Relaxed structures: amorphous Hf57La32Si11 oxide

A learned potential made each cell by melting and quenching, and DFT then relaxed it at 0 K.

A cell of the glass, with its volume free (Hf20La12O66Si4), relaxed in r2SCAN+rVV10:
102
Lattice="11.3025 0 0 0 11.3025 0 0 0 11.3025" pbc="T T T"
O 0.259 5.711 0.016
Hf 3.853 5.878 0.223
O 5.604 10.058 0.21
O 2.791 10.231 0.16
Hf 6.854 3.751 0.832
O 0.067 9.513 0.91
Hf 4.314 0.064 1.053
Hf 9.841 2.22 1.057
O 2.742 1.646 1.361
Hf 1.854 8.782 1.418
O 0.128 0.859 1.497
O 8.828 0.632 1.673
O 8.787 3.811 1.652
O 8.355 8.754 1.685
O 5.396 1.8 1.828
La 5.921 8.226 1.847
O 5.129 5.706 1.883
O 9.712 6.361 1.905
Hf 0.426 5.524 1.982
O 0.157 3.442 2.135
O 2.649 5.366 2.092
O 3.656 8.121 2.211
O 0.943 7.357 2.498
Si 8.936 7.588 2.668
Hf 1.233 1.89 2.775
La 10.27 10.502 2.83
O 4.58 10.555 2.77
O 6.596 3.687 2.923
Si 4.025 5.296 3.036
Si 5.374 2.669 3.203
O 1.669 9.843 3.238
O 4.024 3.647 3.321
O 7.62 6.892 3.414
O 9.945 8.283 3.743
La 8.631 4.631 3.898
Hf 3.545 9.216 4.02
O 11.037 1.227 4.118
O 11.251 5.59 4.083
O 2.45 1.572 4.311
O 4.497 6.023 4.386
Hf 0.539 7.699 4.504
O 5.524 8.669 4.479
O 5.286 2.088 4.728
O 2.513 7.708 4.92
O 8.002 2.372 5.228
Hf 6.28 6.886 5.249
O 2.229 4.488 5.274
Hf 3.374 2.889 5.544
O 6.914 4.963 5.493
O 3.585 10.446 5.596
O 0.409 9.315 5.718
Hf 9.895 1.923 5.779
O 9.799 4.07 5.806
La 1.435 0.085 5.921
Hf 0.33 4.772 5.962
O 9.406 11.291 6.032
O 7.863 7.702 6.129
La 5.802 10.612 6.182
O 0.518 2.659 6.349
Hf 6.491 3.146 6.331
O 0.317 6.811 6.349
O 4.618 4.016 6.731
La 3.206 6.257 6.677
O 5.347 7.06 7.029
O 2.887 1.702 7.099
O 5.666 1.421 7.262
Si 8.091 8.265 7.613
Hf 0.301 8.515 7.631
O 9.613 8.838 7.672
O 7.354 9.731 7.808
O 9.889 1.771 7.864
O 1.277 5.007 7.952
Hf 9.277 10.927 8.033
O 0.319 10.569 8.145
O 7.192 3.628 8.161
O 2.154 7.949 8.339
O 4.352 10.523 8.276
Hf 4.191 1.098 8.55
La 0.595 2.925 8.734
O 7.808 7.217 8.818
O 7.856 0.775 8.945
La 6.036 5.626 8.947
Hf 8.616 2.702 9.227
O 11.13 7.262 9.209
O 3.703 6.098 9.322
O 9.877 4.262 9.356
O 2.374 1.71 9.707
Hf 1.49 6.224 9.654
La 3.998 8.74 9.745
O 9.591 10.386 10.018
O 4.757 1.326 10.528
O 10.414 1.882 10.497
La 9.428 6.298 10.535
La 0.438 11.06 10.578
O 2.342 4.422 10.703
O 7.387 5.167 10.906
O 5.276 7.224 11.016
La 7.692 11.103 11.028
O 7.823 2.327 11.108
Hf 3.346 2.748 11.126
O 4.937 4.066 11.142
O 2.4 7.395 11.182

A cell of the glass, with its volume free (Hf20La12O66Si4), relaxed in r2SCAN+rVV10:
102
Lattice="11.2256 0 0 0 11.2256 0 0 0 11.2256" pbc="T T T"
O 9.48 11.196 0.006
Hf 11.001 7.465 0.119
O 8.797 8.233 0.321
Hf 8.028 6.192 0.479
La 5.865 2.53 0.639
O 0.179 4.72 0.837
O 6.876 0.261 0.895
O 1.939 2.295 0.917
O 8.931 2.456 1.199
O 1.856 10.884 1.22
O 7.288 4.536 1.325
O 4.206 0.955 1.547
O 10.881 9.094 1.517
Hf 11.173 2.819 1.609
Si 2.597 1.044 1.716
O 4.275 4.185 1.771
O 9.838 6.5 1.817
O 1.298 6.946 1.851
O 7.139 7.253 1.882
Hf 1.935 8.858 2.002
O 3.877 8.722 2.15
Hf 8.708 0.614 2.185
La 4.995 6.444 2.196
O 7.993 9.887 2.214
O 10.761 0.953 2.316
Hf 9.074 8.258 2.566
La 5.433 10.367 2.629
Hf 0.259 5.527 2.848
O 7.211 1.908 2.994
O 1.25 3.823 3.003
O 9.968 4.093 3.017
Hf 8.015 3.8 3.192
O 2.311 1.244 3.312
La 3.448 3.405 3.813
O 3.241 5.846 3.937
O 1.407 9.46 3.86
O 6.695 5.111 3.99
O 8.915 0.286 4.194
O 10.089 9.168 4.184
O 8.01 7.709 4.27
La 0.454 0.426 4.445
O 5.052 7.706 4.409
O 5.202 1.651 4.694
O 11.213 6.543 4.67
O 6.47 10.453 4.709
Hf 7.214 1.276 5.054
O 8.407 2.954 5.068
Si 3.734 6.874 5.071
Hf 8.289 9.503 5.307
Hf 6.626 6.61 5.362
Hf 0.464 8.532 5.427
O 2.681 7.924 5.689
O 1.031 4.547 5.957
O 3.256 0.054 6.054
O 3.772 3.42 6.25
Si 0.108 5.844 6.197
O 4.67 6.193 6.241
O 0.587 10.253 6.474
Hf 4.505 1.52 6.59
O 0.758 1.766 6.593
O 7.005 8.328 6.558
O 9.67 8.635 6.642
O 8.144 11.199 6.595
O 9.887 5.466 6.807
La 4.7 9.275 6.76
O 6.52 2.134 6.967
La 9.752 3.103 7.033
O 7.177 5.622 7.038
O 0.671 7.103 7.063
Hf 2.021 3.46 7.396
Hf 1.947 0.12 7.679
O 5.304 11.224 7.816
O 3.028 1.797 8.139
La 5.264 4.69 8.116
La 8.546 7.05 8.117
O 2.8 9.635 8.189
La 10.041 10.349 8.176
Hf 7.112 0.634 8.293
O 9.222 1.29 8.501
O 0.389 3.832 8.475
O 2.94 4.908 8.533
O 4.816 7.65 8.72
La 2.323 7.502 8.886
O 7.783 10.092 9.179
O 0.72 0.049 9.362
O 9.017 3.812 9.436
O 7.062 1.773 9.936
O 10.67 8.894 9.881
Hf 10.808 4.555 10.093
O 6.754 6.513 10.101
O 4.815 3.688 10.186
O 0.949 6.171 10.173
Si 5.392 7.491 10.227
O 9.592 6.216 10.292
Hf 9.05 2.012 10.386
O 10.96 2.583 10.799
O 5.89 8.849 10.991
La 2.906 4.475 11.056
O 4.241 6.655 11.056
O 1.557 8.723 11.124
Hf 0.276 10.42 11.115
Hf 7.655 9.85 11.161

A cell of the glass, with its volume free (Hf20La10O63Si4), relaxed in r2SCAN+rVV10:
97
Lattice="11.0265 0 0 0 11.0265 0 0 0 11.0265" pbc="T T T"
O 10.816 1.636 0.039
Hf 1.967 8.743 0.231
O 6.899 5.968 0.517
O 2.991 10.518 0.486
O 9.825 5.709 0.632
Hf 4.117 3.13 0.665
O 2.334 2.016 0.826
O 2.949 4.782 0.954
Hf 6.494 0.714 1.123
Hf 0.853 5.674 1.074
O 3.752 7.931 1.121
O 5.949 9.864 1.073
Si 0.736 2.22 1.247
O 0.304 7.805 1.292
O 0.302 3.731 1.557
O 9.651 9.8 1.708
La 8.263 7.407 1.777
Si 4.866 8.919 1.846
O 5.402 4.016 1.893
O 4.669 1.459 2.12
Si 11.001 9.099 2.265
O 1.479 9.726 2.334
Hf 2.767 0.372 2.371
O 5.831 7.8 2.545
O 0.705 1.289 2.562
O 7.355 1.6 2.669
La 4.057 5.898 2.949
O 1.489 6.057 2.919
O 4.135 9.838 2.971
Hf 5.808 2.723 3.431
La 9.643 2.772 3.72
O 9.623 5.4 3.654
O 3.781 3.467 3.829
O 10.751 8.631 3.755
O 8.176 7.727 4.155
O 7.405 3.769 4.268
O 2.697 0.482 4.471
O 1.038 3.465 4.543
Hf 0.416 5.59 4.615
O 3.787 7.468 4.596
O 5.959 6.118 4.813
La 6.022 8.739 4.798
Si 2.627 3.627 4.931
Hf 7.932 5.739 5.004
La 2.103 9.018 4.963
O 5.528 1.584 5.087
O 2.599 5.218 5.361
Hf 9.681 8.505 5.444
O 0.361 7.213 5.709
O 9.409 1.779 5.75
O 4.313 9.889 5.923
Hf 3.908 0.813 6.041
O 10.239 4.635 6.005
O 8.189 9.829 6.042
O 10.885 10.025 6.187
O 2.856 2.705 6.277
Hf 4.292 6.275 6.301
La 7.007 2.92 6.536
O 8.744 7.096 6.524
O 4.994 4.385 6.649
O 7.861 4.87 6.78
O 5.514 7.767 6.905
Hf 9.466 0.115 6.99
O 2.791 7.801 6.991
La 0.499 3.02 7.171
Hf 9.743 5.713 7.754
O 3.145 11.023 7.786
O 5.123 1.956 7.855
O 0.782 5.166 7.996
Hf 4.135 9.117 7.975
O 7.986 1.528 8.222
Hf 3.867 3.664 8.195
O 5.9 10.249 8.239
O 3.503 5.713 8.293
O 10.684 1.191 8.378
La 7.458 8.241 8.435
Hf 1.545 6.948 8.463
O 10.66 7.406 8.469
O 9.026 10.061 8.669
O 2.238 2.75 8.88
O 9.673 3.883 8.996
O 8.157 6.079 9.02
Hf 6.283 0.875 9.061
O 2.551 8.811 9.322
O 5.217 8.086 9.406
La 1.843 0.546 9.606
Hf 9.296 2.108 9.765
O 4.777 3.93 9.965
La 4.641 6.286 10.451
O 1.774 6.682 10.531
Hf 8.325 4.981 10.629
O 0.417 9.872 10.556
Hf 9.453 9.952 10.62
O 7.944 0.436 10.701
O 5.313 1.473 10.713
O 8.368 8.391 10.719
O 7.958 3.039 10.915

A cell of the glass, with its volume free (Hf20La12O66Si4), relaxed in r2SCAN+rVV10:
102
Lattice="11.3443 0 0 0 11.3443 0 0 0 11.3443" pbc="T T T"
Hf 1.092 11.194 0.007
O 2.952 0.832 0.067
Hf 6.246 2.895 0.247
O 10.159 7.042 0.161
Hf 8.635 10.959 0.18
O 9.876 4.07 0.314
Hf 2.746 2.845 0.412
O 8.15 1.697 0.572
O 4.546 3.878 0.619
O 2.282 7.526 0.564
O 10.504 10.868 0.563
O 0.763 1.866 0.925
O 1.583 4.508 0.994
Hf 8.839 5.722 1.041
O 7.699 9.124 1.149
O 7.271 4.258 1.33
O 5.374 10.353 1.327
Hf 11.273 3.512 1.782
Hf 1.436 6.316 1.807
O 1.614 10.348 1.803
La 5.338 5.631 2.036
O 5.967 1.971 2.066
La 3.469 9.225 2.168
Si 6.725 9.989 2.162
O 10.868 5.542 2.291
O 7.806 11.228 2.268
O 3.034 2.516 2.449
O 9.689 2.75 2.747
Hf 7.906 1.924 2.834
O 3.075 6.112 2.861
O 8.503 6.16 2.914
La 1.579 0.827 3.292
O 3.83 0.031 3.515
Hf 4.588 1.953 3.522
O 6.268 9.211 3.508
O 0.794 3.391 3.624
O 0.72 7.407 3.623
O 4.86 3.986 3.965
O 6.031 6.426 4.048
Hf 10.146 6.482 4.028
O 2.811 9.041 4.419
O 8.572 1.015 4.506
O 7.515 3.335 4.485
O 9.113 8.063 4.635
O 11.257 0.684 4.71
O 5.899 1.088 4.813
La 2.602 4.55 4.817
Si 1.561 8.13 4.888
La 10.393 2.816 5.055
Hf 7.099 7.933 5.067
La 9.807 10.326 5.063
O 2.997 2.079 5.231
Hf 6.224 4.811 5.298
O 10.526 5.309 5.547
La 4.738 10.539 5.541
O 0.474 8.952 5.745
O 2.215 6.916 5.79
Hf 7.388 1.802 5.993
O 7.54 9.753 5.979
O 5.287 8.309 6.065
O 7.328 6.264 6.283
O 4.503 5.288 6.387
Si 2.622 1.601 6.77
O 9.17 1.875 6.924
O 6.61 3.487 6.944
Hf 3.929 7.209 6.897
O 2.996 0.025 6.992
O 1.017 1.794 7.053
O 1.848 4.504 7.08
O 10.211 10.749 7.383
O 6.4 0.777 7.523
O 3.699 2.462 7.712
La 11.309 5.529 8.042
La 1.055 9.82 7.979
O 3.041 8.606 8.061
Hf 10.722 1.291 8.176
La 7.973 10.234 8.205
Hf 5.587 2.473 8.448
Hf 3.172 4.583 8.612
La 6.926 5.776 8.63
O 4.297 6.523 8.771
O 6.802 8.113 8.803
O 10.477 3.212 8.919
O 9.243 6.404 9.137
O 11.274 7.981 9.112
O 5.117 4.224 9.204
O 1.893 6.049 9.349
O 0.6 0.312 9.432
O 9.215 0.785 9.708
O 7.406 3.38 9.79
O 2.401 3.377 9.915
Hf 2.944 7.712 9.967
Si 9.939 7.654 10.005
O 5.392 1.618 10.249
O 8.977 8.994 10.164
Hf 9.149 2.736 10.347
O 2.256 9.716 10.335
O 6.875 10.482 10.33
La 4.466 10.863 10.354
Hf 6.751 8.403 10.745
O 4.719 8.331 10.912
O 7.21 6.527 11.342
